Relaxed structures: I4/mmm HfH2(101) on Fm-3m Cu(100)

4 cells of HfH2(101) on 6 of Cu(100), with [010] along [001]; the film is strained by +3.5% and −3.0% in the plane and +0.2% along its normal. The learned potential PET-MAD placed the film on the substrate, for up to three pairs of terminations. DFT then relaxed up to 6 Å on each side of the interface, with the rest of the substrate held and the rest of the film rigid, and the same atoms of each slab alone.

The interface (42 Cu, 32 H and 16 Hf atoms), relaxed in r2SCAN+rVV10:
90
Lattice="2.5239 2.5239 0 -7.5718 7.5718 0 0 0 35.84" pbc="T T F"
Cu 0 2.523 6.968
Cu 2.524 2.523 6.968
Cu -2.524 5.047 6.968
Cu 0 5.047 6.968
Cu -5.048 7.57 6.968
Cu -2.524 7.571 6.968
Cu 1.261 1.261 8.686
Cu -1.263 3.784 8.686
Cu 1.261 3.784 8.686
Cu -3.787 6.308 8.686
Cu -1.263 6.308 8.686
Cu -3.787 8.832 8.686
Cu 0.001 0.001 10.464
Cu -2.523 2.525 10.464
Cu 0.001 2.525 10.464
Cu -5.047 5.049 10.464
Cu -2.523 5.049 10.464
Cu -5.047 7.573 10.464
Cu -1.262 1.262 12.218
Cu 1.262 1.262 12.218
Cu -3.786 3.786 12.218
Cu -1.262 3.786 12.218
Cu -6.31 6.31 12.218
Cu -3.786 6.31 12.218
Cu 0.002 2.521 13.924
Cu -2.565 5.088 14.004
Cu -0.045 5.092 13.956
Cu -5.003 7.526 14.012
Cu -2.527 7.573 14.049
Cu -4.998 10.045 13.952
Cu -1.256 1.256 15.548
Cu -1.308 3.83 15.686
Cu -6.257 8.779 15.681
Cu -3.786 6.306 15.908
Cu -1.274 6.319 15.854
Cu -3.775 8.819 15.875
Cu 0 2.524 17.17
Cu -2.395 2.395 17.483
Cu 2.389 2.656 17.475
Cu -2.425 4.945 17.646
Cu -2.491 7.531 17.706
Cu -5.118 7.635 17.683
H 0.617 4.411 19.222
H -3.049 8.083 19.332
H -2.476 4.984 19.361
H -6.217 8.724 19.391
Hf 0.008 2.494 19.781
Hf -0.68 5.712 19.935
Hf -3.801 6.311 19.925
Hf -4.384 9.415 19.881
H 1.815 3.213 20.569
H -1.329 3.836 20.588
H -1.99 7.022 20.667
H -5.119 7.626 20.666
H -0.102 2.606 21.89
H -4.528 9.557 21.937
H -0.733 5.761 21.958
H -3.892 6.397 21.965
Hf 1.709 3.319 22.612
Hf -1.423 3.927 22.639
Hf -2.06 7.089 22.669
Hf -5.223 7.728 22.658
H 0.986 1.518 23.304
H 0.366 4.662 23.317
H -2.78 5.285 23.325
H -3.422 8.45 23.32
H 1.53 3.498 24.667
H -1.625 4.13 24.667
H -2.256 7.285 24.667
H -5.411 7.915 24.667
Hf 0.817 1.687 25.334
Hf 0.186 4.842 25.334
Hf -2.969 5.473 25.334
Hf -3.6 8.628 25.334
H -0.525 3.031 26.066
H -1.156 6.186 26.066
H -4.31 6.817 26.066
H -4.941 9.972 26.066
H 0.671 1.832 27.409
H 0.04 4.987 27.409
H -3.115 5.618 27.409
H -3.746 8.773 27.409
Hf 2.47 2.561 28.082
Hf -0.685 3.192 28.082
Hf -1.316 6.347 28.082
Hf -4.471 6.978 28.082
H 1.158 3.871 28.902
H -1.997 4.502 28.902
H -2.628 7.657 28.902
H -5.783 8.288 28.902

The strained slab of I4/mmm HfH2(101) alone (32 H and 16 Hf atoms), relaxed in r2SCAN+rVV10:
48
Lattice="2.5239 2.5239 0 -7.5718 7.5718 0 0 0 23.04" pbc="T T F"
H 0.866 4.155 6.625
H -2.289 4.787 6.625
H -2.92 7.941 6.625
H -6.074 8.572 6.625
Hf 0.197 2.3 7.497
Hf -0.434 5.455 7.497
Hf -3.589 6.086 7.497
Hf -4.22 9.241 7.497
H 1.991 3.03 8.1
H -1.164 3.661 8.1
H -1.795 6.816 8.1
H -4.949 7.447 8.1
H 0.004 2.494 9.461
H -0.627 5.649 9.461
H -3.782 6.28 9.461
H -4.413 9.434 9.461
Hf 1.796 3.226 10.174
Hf -1.359 3.857 10.174
Hf -1.99 7.012 10.174
Hf -5.145 7.642 10.174
H 1.08 1.418 10.85
H 0.449 4.573 10.85
H -2.706 5.204 10.85
H -3.337 8.359 10.85
H 1.606 3.417 12.193
H -1.549 4.048 12.193
H -2.18 7.203 12.193
H -5.335 7.834 12.193
Hf 0.893 1.606 12.86
Hf 0.262 4.761 12.86
Hf -2.893 5.391 12.86
Hf -3.524 8.546 12.86
H -0.449 2.949 13.592
H -1.08 6.104 13.592
H -4.235 6.735 13.592
H -4.866 9.89 13.592
H 0.747 1.75 14.935
H 0.116 4.905 14.935
H -3.039 5.536 14.935
H -3.67 8.691 14.935
Hf -0.609 3.11 15.608
Hf -1.24 6.265 15.608
Hf -4.395 6.896 15.608
Hf -5.026 10.051 15.608
H 1.234 3.789 16.428
H -1.921 4.42 16.428
H -2.552 7.575 16.428
H -5.707 8.206 16.428
